Relaxed structures from a DFT study of interstitial H in amorphous In-Ga-Zn oxide (In:Ga:Zn = 4:2:3)

They can include metastable forms and reference structures, such as a clean host or a free molecule. Learned potentials proposed many of the starting structures, and made any amorphous part.

A periodic cell (Ga16HIn32O96Zn24, charge -1), relaxed in r2SCAN:
169
Lattice="12.9054 0 0 0 12.9054 0 0 0 12.9054" pbc="T T T"
Zn 9.169 3.622 0.014
O 11.237 8.952 0.037
O 9.42 1.62 0.08
O 11.136 4.028 0.097
Ga 11.371 5.859 0.07
O 11.937 12.006 0.07
O 2.173 12.238 0.057
O 8.684 10.529 0.311
O 0.236 6.521 0.421
O 2.527 4.292 0.644
In 9.098 8.376 0.684
In 6.444 10.457 0.723
In 0.33 8.676 0.805
O 6.603 1.042 0.924
In 11.277 1.003 0.862
O 5.16 6.29 0.93
O 9.99 6.522 1.1
O 7.038 8.429 1.095
O 0.513 1.269 1.192
Zn 6.248 2.957 1.168
O 2.386 8.914 1.323
In 10.757 10.72 1.293
O 3.416 1.806 1.384
O 4.599 11.755 1.43
Ga 3.14 12.886 1.444
Zn 8.338 0.541 1.526
Zn 1.579 2.878 1.529
O 7.953 3.879 1.51
Zn 3.91 5.055 1.879
O 9.994 12.523 2.027
O 12.686 10.215 2.146
In 6.312 7.072 2.472
O 5.21 3.791 2.613
Zn 0.844 6.021 2.584
O 9.731 9.213 2.573
O 7.037 11.268 2.61
O 12.02 5.317 2.73
O 2.721 6.17 2.911
O 11.466 1.741 3.076
Ga 8.43 3.295 3.128
Zn 2.513 8.277 3.089
Ga 5.423 11.99 3.092
Zn 4.195 2.142 3.185
In 10.152 6.228 3.191
O 2.423 12.83 3.189
In 0.578 0.954 3.423
O 8.523 1.442 3.368
O 1.111 3.098 3.399
O 8.118 6.541 3.416
O 0.579 7.809 3.489
In 8.183 9.89 3.747
O 5.443 0.76 3.791
In 11.901 3.625 3.9
Ga 0 10.457 3.907
In 10.217 0.215 4.027
O 9.807 4.181 3.981
O 6.377 8.693 3.966
O 4.345 10.955 4.173
O 12.265 12.198 4.171
O 5.431 6.098 4.256
O 7.211 3.442 4.587
Ga 5.455 4.221 4.646
Zn 6.973 1.404 4.669
O 3.879 3.166 4.796
Zn 3.499 6.336 4.765
Ga 2.931 11.992 4.78
O 3.254 8.297 4.891
O 9.123 11.448 4.892
Ga 12.501 7.718 5.023
O 11.832 9.442 4.998
O 11.023 6.633 5.147
O 1.471 10.786 5.129
In 7.253 7.112 5.231
In 5.035 9.383 5.417
O 1.159 1.162 5.487
In 1.907 3.4 5.483
Zn 8.749 4.017 5.742
O 8.558 8.78 5.721
O 12.761 3.874 5.762
O 10.812 0.612 6.019
O 2.401 5.442 6.015
In 10.206 10.054 6.205
In 12.684 12.545 6.288
O 3.593 12.723 6.31
O 7.832 1.088 6.372
O 8.324 5.748 6.441
O 6.407 10.823 6.42
O 5.613 4.506 6.516
In 2.129 9.272 6.54
Zn 7.925 12.052 6.452
O 0.621 7.755 6.638
O 10.055 3.212 6.864
In 10.04 6.693 7.028
O 6.244 7.72 6.998
Ga 9.65 1.447 7.102
O 3.963 9.869 7.137
Zn 2.401 1.021 7.207
Zn 4.801 11.63 7.332
Ga 1.616 6.272 7.429
O 11.683 11.004 7.368
O 2.605 2.982 7.58
In 11.945 3.764 7.634
Zn 4.436 3.605 7.712
O 10.562 8.487 7.673
In 7.395 9.382 7.662
O 8.875 10.904 7.779
In 6.669 5.676 7.927
O 0.908 12.801 7.964
Zn 7.299 2 8.225
O 0.521 5.176 8.388
In 12.304 9.225 8.443
O 1.386 9.858 8.505
O 10.838 5.449 8.552
O 2.735 7.117 8.639
O 8.923 1.124 8.71
H 11.082 0.264 8.757
O 5.474 2.196 8.785
O 7.738 3.945 8.816
Zn 10.392 11.573 8.947
O 12.73 2.507 9.101
O 8.145 6.762 9.116
O 5.284 12.042 9.136
O 2.898 0.83 9.249
O 5.186 4.914 9.222
Zn 12.497 0.59 9.397
In 2.092 11.739 9.377
Ga 4.67 0.769 9.645
In 1.794 2.89 9.607
Ga 12.295 5.941 9.762
O 12.896 7.675 9.841
O 6.923 9.515 9.781
Zn 3.769 5.964 9.88
In 9.234 5.035 9.974
In 2 8.516 10.137
O 11.261 10.02 10.112
In 6.398 3.527 10.444
O 10.236 3.24 10.463
Ga 7.396 7.79 10.461
O 3.264 10.352 10.47
Zn 5.257 10.585 10.505
O 2.923 4.29 10.695
O 9.607 12.152 10.65
O 0.565 12.351 10.673
In 9.402 1.297 10.786
O 7.32 1.657 10.944
O 0.102 4.656 10.992
O 10.87 6.322 11.15
Zn 10.888 8.329 11.061
O 6.005 6.933 11.223
In 8.408 10.639 11.15
Ga 11.831 3.261 11.398
O 2.99 7.078 11.447
O 8.841 8.48 11.398
O 4.665 1.053 11.478
Zn 12.373 10.869 11.479
O 1.744 2.023 11.612
O 11.998 1.479 11.727
O 7.978 4.681 11.667
O 6.558 11.648 11.794
O 1.025 9.539 11.853
Ga 6.349 0.583 12.086
In 1.712 5.507 12.08
Ga 0.794 0.514 12.256
In 3.574 2.757 12.273
O 5.458 3.705 12.367
Zn 6.429 5.505 12.527
Zn 4.654 7.674 12.463
O 4.867 9.58 12.458
In 2.89 10.302 12.689

A periodic cell (Ga16HIn32O96Zn24, charge -1), relaxed in HSE06:
169
Lattice="12.9054 0 0 0 12.9054 0 0 0 12.9054" pbc="T T T"
Zn 9.174 3.619 0.011
O 11.224 8.96 0.038
O 9.46 1.618 0.066
O 11.128 4.066 0.094
Ga 11.362 5.892 0.059
O 11.896 11.99 0.066
O 2.178 12.232 0.061
O 8.658 10.534 0.316
O 0.231 6.535 0.421
O 2.521 4.293 0.634
In 9.087 8.391 0.696
In 6.428 10.449 0.736
In 0.312 8.695 0.795
In 11.302 0.978 0.853
O 6.625 1.056 0.913
O 5.179 6.3 0.949
O 10.005 6.555 1.119
O 7.037 8.43 1.116
O 0.524 1.254 1.196
Zn 6.256 2.97 1.165
O 2.352 8.938 1.316
In 10.738 10.723 1.296
O 3.42 1.807 1.383
O 4.608 11.787 1.435
Ga 3.135 12.888 1.448
Zn 8.37 0.583 1.512
Zn 1.599 2.866 1.544
O 7.974 3.86 1.52
Zn 3.913 5.066 1.875
O 10.01 12.535 2.031
O 12.657 10.21 2.151
In 6.333 7.066 2.489
O 5.211 3.793 2.612
Zn 0.827 6.041 2.562
O 9.71 9.247 2.563
O 7.013 11.236 2.622
O 12.02 5.299 2.751
O 2.714 6.173 2.904
O 11.486 1.736 3.086
Ga 8.441 3.291 3.141
Zn 2.493 8.271 3.075
Ga 5.426 12.007 3.09
Zn 4.213 2.147 3.193
In 10.156 6.199 3.194
O 2.42 12.838 3.191
In 0.582 0.952 3.439
O 8.541 1.444 3.375
O 1.123 3.08 3.412
O 8.131 6.545 3.435
O 0.564 7.809 3.482
O 5.457 0.765 3.8
In 8.18 9.894 3.753
In 11.918 3.613 3.906
Ga 12.892 10.46 3.906
In 10.229 0.212 4.025
O 9.821 4.17 3.986
O 6.384 8.68 3.981
O 4.344 10.968 4.158
O 12.273 12.201 4.189
O 5.444 6.096 4.263
O 7.221 3.447 4.59
Zn 6.99 1.415 4.673
Ga 5.466 4.229 4.657
O 3.883 3.186 4.797
Zn 3.491 6.341 4.755
Ga 2.92 11.979 4.77
O 3.262 8.301 4.87
O 9.134 11.447 4.885
Ga 12.498 7.725 5.017
O 11.824 9.442 4.993
O 11.027 6.636 5.143
O 1.48 10.757 5.098
In 7.268 7.121 5.247
In 5.024 9.4 5.377
O 1.144 1.156 5.498
In 1.917 3.404 5.491
Zn 8.768 4.035 5.745
O 8.55 8.802 5.708
O 12.772 3.852 5.763
O 10.799 0.612 6.017
O 2.409 5.438 6.022
In 10.204 10.043 6.201
In 12.66 12.56 6.3
O 3.572 12.695 6.306
O 7.835 1.078 6.38
O 6.399 10.818 6.413
Zn 7.934 12.035 6.436
O 5.637 4.5 6.527
O 8.346 5.762 6.452
In 2.132 9.271 6.519
O 0.646 7.756 6.608
O 10.072 3.211 6.867
In 10.072 6.676 7.028
O 6.288 7.696 7.028
Ga 9.648 1.454 7.1
O 3.969 9.84 7.104
Zn 2.387 1.003 7.199
Zn 4.788 11.608 7.327
Ga 1.613 6.277 7.421
O 11.671 11.002 7.354
O 2.62 2.968 7.581
In 11.96 3.766 7.633
O 10.594 8.471 7.644
Zn 4.454 3.598 7.717
In 7.374 9.39 7.655
O 8.868 10.88 7.766
In 6.683 5.669 7.938
O 0.897 12.78 7.965
Zn 7.296 1.99 8.221
O 0.492 5.203 8.367
In 12.303 9.245 8.442
O 1.387 9.851 8.489
O 10.829 5.436 8.559
O 2.724 7.105 8.646
O 8.932 1.133 8.71
H 11.076 0.264 8.775
O 5.475 2.182 8.799
O 7.737 3.933 8.821
Zn 10.366 11.561 8.947
O 12.762 2.511 9.076
O 5.255 12.033 9.136
O 2.89 0.805 9.243
O 5.202 4.913 9.234
O 8.144 6.731 9.155
Zn 12.507 0.602 9.402
In 2.071 11.726 9.38
Ga 4.659 0.761 9.647
In 1.817 2.86 9.601
Ga 12.286 5.953 9.758
O 12.895 7.682 9.814
O 6.924 9.513 9.775
Zn 3.758 5.948 9.875
In 9.23 5.013 9.973
In 1.989 8.504 10.127
O 11.265 10.028 10.101
In 6.405 3.515 10.443
O 10.237 3.227 10.478
Ga 7.398 7.795 10.462
O 3.242 10.341 10.465
Zn 5.243 10.581 10.508
O 9.561 12.15 10.639
O 2.905 4.283 10.687
O 0.573 12.36 10.685
In 9.385 1.292 10.779
O 7.318 1.651 10.952
O 0.088 4.675 10.994
O 10.868 6.343 11.145
Zn 10.864 8.351 11.063
O 6.009 6.957 11.239
In 8.378 10.646 11.17
Ga 11.824 3.279 11.42
O 2.972 7.07 11.449
O 8.825 8.501 11.41
O 4.668 1.069 11.473
Zn 12.375 10.877 11.478
O 1.785 2.019 11.6
O 12.044 1.506 11.749
O 7.975 4.667 11.658
O 1.015 9.532 11.841
O 6.536 11.643 11.808
Ga 6.339 0.58 12.091
In 1.702 5.501 12.076
Ga 0.829 0.537 12.25
In 3.583 2.77 12.278
O 5.459 3.709 12.355
Zn 6.421 5.513 12.508
Zn 4.645 7.674 12.47
O 4.841 9.588 12.482
In 2.865 10.296 12.676

A periodic cell (Ga16HIn32O96Zn24, charge -1), relaxed in r2SCAN:
169
Lattice="12.9054 0 0 0 12.9054 0 0 0 12.9054" pbc="T T T"
O 9.387 1.616 0.099
O 11.21 3.954 0.066
Ga 11.448 5.779 0.077
O 11.897 12.076 0.077
O 2.021 12.237 0.055
O 11.288 8.927 0.15
O 8.77 10.484 0.257
O 0.271 6.523 0.49
In 6.516 10.401 0.564
O 2.548 4.297 0.658
In 9.153 8.303 0.706
O 6.594 1.007 0.821
In 11.223 1.08 0.898
O 5.17 6.283 0.949
In 0.344 8.702 0.969
Zn 6.343 2.935 1.134
O 10.033 6.443 1.089
O 0.42 1.313 1.207
O 7.105 8.45 1.209
In 10.765 10.732 1.314
O 4.394 11.73 1.319
O 3.317 1.801 1.368
O 2.412 8.926 1.365
Ga 2.972 12.902 1.443
Zn 8.291 0.507 1.516
Zn 1.506 2.921 1.491
O 8.06 3.806 1.563
Zn 3.91 5.042 1.92
O 9.982 12.524 2.047
O 12.675 10.367 2.255
O 6.973 11.293 2.422
In 6.36 6.996 2.487
O 5.264 3.779 2.552
Zn 0.825 5.981 2.573
O 9.761 9.187 2.565
O 12.011 5.216 2.709
Ga 5.339 11.978 2.903
O 2.709 6.086 3.03
Zn 4.197 2.173 3.085
Zn 2.494 8.258 3.123
O 11.407 1.747 3.212
Ga 8.488 3.218 3.203
In 10.177 6.134 3.192
O 2.301 12.833 3.216
In 0.505 0.989 3.424
O 8.426 1.345 3.383
O 1.103 3.109 3.386
O 8.159 6.495 3.413
O 0.517 7.809 3.375
In 8.093 9.874 3.512
O 5.361 0.732 3.613
In 11.94 3.645 4.047
O 6.459 8.626 4.016
Ga 12.875 10.591 4.028
In 10.087 0.152 4.059
O 9.831 4.102 4.141
O 4.376 10.936 4.084
O 5.512 6.004 4.323
O 12.221 12.328 4.447
O 7.234 3.345 4.593
Zn 6.835 1.303 4.661
O 3.929 3.169 4.734
Ga 5.538 4.137 4.66
Ga 2.952 11.917 4.72
Zn 3.604 6.37 4.818
O 9.044 11.193 4.806
O 3.298 8.286 4.868
Ga 12.519 7.737 4.994
O 1.546 10.711 5.04
O 11.009 6.698 5.092
O 11.891 9.492 5.115
In 7.317 7.015 5.258
In 2.043 3.638 5.395
In 5.029 9.379 5.384
O 1.161 1.503 5.505
O 0.104 4.426 5.689
H 0.335 1.879 5.915
Zn 8.799 3.747 5.949
O 10.011 0.284 6.143
O 8.654 8.432 6.118
In 10.157 9.959 6.248
O 3.507 12.74 6.244
O 2.87 5.43 6.307
O 8.364 5.571 6.447
O 6.401 10.72 6.35
Zn 7.947 12.08 6.392
O 7.083 0.883 6.492
O 0.814 7.663 6.462
In 12.16 12.811 6.539
O 11.793 2.14 6.555
O 5.788 4.123 6.604
In 2.095 9.312 6.561
In 10 6.742 6.987
O 6.157 7.581 6.969
Ga 9.952 1.906 7.093
O 3.924 9.948 7.082
Zn 2.357 1.034 7.185
Zn 4.856 11.702 7.21
Zn 6.855 2.493 7.499
Ga 1.777 6.363 7.458
O 2.481 3 7.586
In 12.326 3.882 7.614
O 10.853 8.429 7.619
O 11.448 11.142 7.567
In 7.293 9.294 7.658
O 8.752 10.835 7.717
Zn 4.253 3.777 7.773
In 6.682 5.649 7.91
O 0.718 0.092 7.956
O 0.665 5.339 8.476
O 10.906 5.382 8.468
O 1.278 9.941 8.514
O 10.431 1.013 8.744
O 2.787 7.271 8.717
In 12.16 9.471 8.713
Zn 10.004 11.943 8.705
O 5.354 2.287 8.815
O 7.743 3.894 8.769
O 8.152 6.739 9.112
O 5.272 12.029 9.055
O 2.881 0.799 9.207
O 5.156 4.976 9.171
O 12.757 2.738 9.38
In 1.967 11.798 9.367
Zn 12.335 0.809 9.454
Ga 4.691 0.755 9.572
In 1.903 2.81 9.676
Ga 12.303 6.027 9.756
O 6.927 9.447 9.77
Zn 3.832 6.065 9.946
O 12.845 7.783 9.941
In 9.246 5.058 9.954
In 1.97 8.592 10.198
In 6.431 3.416 10.378
O 11.008 10.001 10.383
Zn 5.256 10.604 10.442
O 10.192 3.306 10.524
Ga 7.361 7.735 10.471
O 3.212 10.437 10.488
O 9.403 12.232 10.486
O 0.386 12.361 10.604
O 2.969 4.277 10.735
In 9.497 1.342 10.821
O 7.404 1.576 10.815
O 0.086 4.819 11.074
O 10.845 6.286 11.144
In 8.61 10.508 11.075
O 5.933 6.904 11.206
Zn 10.939 8.238 11.196
Ga 11.906 3.291 11.26
O 4.708 1.033 11.411
O 2.983 7.113 11.487
O 8.799 8.359 11.456
O 7.962 4.667 11.643
Zn 12.347 10.843 11.563
O 11.913 1.485 11.671
O 1.731 1.973 11.66
O 6.62 11.589 11.702
O 1.009 9.578 11.943
Ga 6.412 0.527 11.972
In 1.747 5.529 12.104
Ga 0.665 0.483 12.245
In 3.601 2.718 12.291
O 5.502 3.641 12.327
O 4.874 9.558 12.422
Zn 6.37 5.451 12.464
Zn 4.628 7.667 12.506
In 2.92 10.351 12.739
Zn 9.217 3.661 12.9

A periodic cell (Ga16HIn32O96Zn24, charge -1), relaxed in HSE06:
169
Lattice="12.9054 0 0 0 12.9054 0 0 0 12.9054" pbc="T T T"
O 11.193 4.009 0.036
Ga 11.426 5.829 0.044
O 9.43 1.608 0.083
O 11.257 8.947 0.123
O 11.855 12.044 0.068
O 2.025 12.241 0.059
O 8.705 10.494 0.275
O 0.253 6.553 0.472
O 2.54 4.307 0.643
In 6.462 10.389 0.605
In 9.129 8.326 0.698
O 6.615 1.015 0.822
In 11.251 1.03 0.876
In 0.316 8.732 0.925
O 5.195 6.284 0.967
Zn 6.342 2.944 1.141
O 10.032 6.485 1.092
O 0.43 1.298 1.213
O 7.087 8.436 1.2
In 10.734 10.731 1.304
O 4.397 11.758 1.339
Ga 2.969 0.008 1.446
O 3.323 1.809 1.367
O 2.358 8.967 1.363
Zn 8.327 0.555 1.508
Zn 1.522 2.914 1.496
O 8.072 3.784 1.569
Zn 3.909 5.057 1.911
O 9.997 12.531 2.059
O 12.632 10.347 2.249
O 6.937 11.261 2.449
In 6.38 6.994 2.501
O 9.727 9.21 2.545
O 5.255 3.784 2.552
Zn 0.806 6.024 2.55
O 12.004 5.227 2.707
Ga 5.334 12.004 2.917
O 2.701 6.112 3.001
Zn 4.201 2.184 3.098
Zn 2.465 8.268 3.113
O 11.428 1.747 3.232
Ga 8.493 3.223 3.215
In 10.176 6.132 3.186
O 2.3 12.849 3.221
In 0.511 1.001 3.438
O 8.449 1.354 3.391
O 1.108 3.109 3.384
O 8.164 6.492 3.43
O 0.507 7.816 3.398
In 8.094 9.892 3.527
O 5.371 0.75 3.628
In 11.95 3.653 4.014
O 6.482 8.623 4.03
Ga 12.857 10.586 4.015
In 10.104 0.159 4.061
O 9.843 4.101 4.135
O 4.373 10.96 4.091
O 5.521 6.006 4.329
O 12.241 12.331 4.452
O 7.235 3.35 4.593
Zn 6.857 1.313 4.667
O 3.92 3.203 4.736
Ga 5.54 4.144 4.673
Ga 2.935 11.914 4.717
Zn 3.595 6.379 4.79
O 3.318 8.3 4.841
O 9.053 11.188 4.815
Ga 12.508 7.753 5.004
O 1.544 10.689 5.009
O 11.01 6.7 5.081
O 11.87 9.498 5.102
In 7.324 7.012 5.274
In 2.034 3.639 5.408
In 5.036 9.399 5.35
O 1.153 1.528 5.516
O 0.075 4.364 5.691
H 0.326 1.879 5.937
Zn 8.827 3.748 5.952
O 10.034 0.275 6.132
O 8.66 8.423 6.129
O 2.817 5.451 6.266
In 10.153 9.948 6.255
O 3.48 12.713 6.253
O 6.407 10.705 6.357
Zn 7.971 12.066 6.418
O 7.11 0.872 6.492
O 8.377 5.57 6.457
O 0.817 7.692 6.465
In 2.115 9.316 6.53
In 12.155 12.785 6.544
O 5.802 4.114 6.614
O 11.816 2.092 6.653
In 10.012 6.731 6.971
O 6.196 7.551 6.998
Ga 9.969 1.863 7.129
O 3.942 9.915 7.056
Zn 2.344 1.03 7.187
Zn 4.847 11.679 7.21
Zn 6.861 2.469 7.512
Ga 1.764 6.372 7.452
O 11.462 11.109 7.547
O 2.505 3 7.6
In 12.318 3.871 7.627
O 10.878 8.403 7.59
In 7.292 9.285 7.651
O 8.761 10.807 7.734
Zn 4.287 3.749 7.797
O 0.719 0.06 7.949
In 6.701 5.631 7.924
O 0.642 5.345 8.447
O 10.9 5.372 8.465
O 1.312 9.937 8.49
O 2.784 7.25 8.719
In 12.212 9.429 8.655
O 10.43 0.941 8.778
O 5.368 2.273 8.837
O 7.752 3.879 8.777
Zn 10.06 11.823 8.789
O 8.155 6.712 9.141
O 5.244 12.03 9.058
O 2.871 0.79 9.211
O 5.18 4.967 9.188
Zn 12.351 0.823 9.431
O 12.779 2.746 9.395
In 1.956 11.792 9.363
Ga 4.675 0.753 9.583
In 1.915 2.809 9.676
Ga 12.299 6.035 9.744
O 6.9 9.443 9.762
Zn 3.819 6.04 9.936
O 12.878 7.774 9.903
In 9.255 5.034 9.951
In 1.977 8.581 10.187
O 11.088 10.026 10.294
In 6.455 3.401 10.383
Zn 5.22 10.6 10.434
O 10.2 3.275 10.503
Ga 7.368 7.74 10.464
O 3.193 10.43 10.485
O 9.379 12.196 10.531
O 0.411 12.396 10.61
O 2.956 4.283 10.73
In 9.491 1.316 10.81
O 7.408 1.558 10.83
O 0.076 4.837 11.068
O 10.84 6.329 11.119
In 8.467 10.546 11.115
O 5.956 6.921 11.229
Zn 10.894 8.298 11.153
Ga 11.901 3.302 11.266
O 4.707 1.053 11.415
O 8.787 8.416 11.442
O 2.975 7.106 11.488
Zn 12.35 10.869 11.532
O 7.973 4.647 11.633
O 11.961 1.507 11.706
O 1.775 1.989 11.657
O 6.56 11.583 11.73
O 1.006 9.579 11.918
Ga 6.395 0.531 11.987
In 1.731 5.536 12.098
Ga 0.713 0.523 12.228
In 3.614 2.745 12.296
O 5.512 3.643 12.317
Zn 6.381 5.453 12.454
Zn 4.631 7.658 12.51
O 4.832 9.559 12.461
In 2.886 10.35 12.731
Zn 9.226 3.65 12.903
